Relaxed crystal structures

KBeP (P4/nmm), relaxed in r2SCAN+rVV10:
{"group": "P4/nmm", "origin": 2, "cell": {"a": 3.89, "c": 7.621}, "sites": [["Be", "2a", 0.75, 0.25, 0], ["P", "2c", 0.25, 0.25, 0.1585], ["K", "2c", 0.25, 0.25, 0.655]]}

CsYbP (P4/nmm), relaxed in r2SCAN+rVV10:
{"group": "P4/nmm", "origin": 2, "cell": {"a": 4.976, "c": 8.05}, "sites": [["Yb", "2a", 0.75, 0.25, 0], ["P", "2c", 0.25, 0.25, 0.1697], ["Cs", "2c", 0.25, 0.25, 0.6218]]}

SrSnP (P4/nmm), relaxed in r2SCAN+rVV10:
{"group": "P4/nmm", "origin": 2, "cell": {"a": 4.356, "c": 8.94}, "sites": [["Sr", "2c", 0.25, 0.25, 0.8328], ["P", "2c", 0.25, 0.25, 0.1737], ["Sn", "2c", 0.25, 0.25, 0.4483]]}

CsCaP (P63/mmc), relaxed in r2SCAN+rVV10:
{"group": "P6_3/mmc", "cell": {"a": 4.844, "c": 11}, "sites": [["Cs", "2a", 0, 0, 0], ["Ca", "2d", "1/3", "2/3", 0.75], ["P", "2c", "1/3", "2/3", 0.25]]}

CsCaP (R-3m), relaxed in r2SCAN+rVV10:
{"group": "R-3m", "cell": {"a": 4.917, "c": 31.374}, "sites": [["Cs", "6c", 0, 0, 0.1222], ["P", "6c", 0, 0, 0.2747], ["Ca", "6c", 0, 0, 0.3673]]}
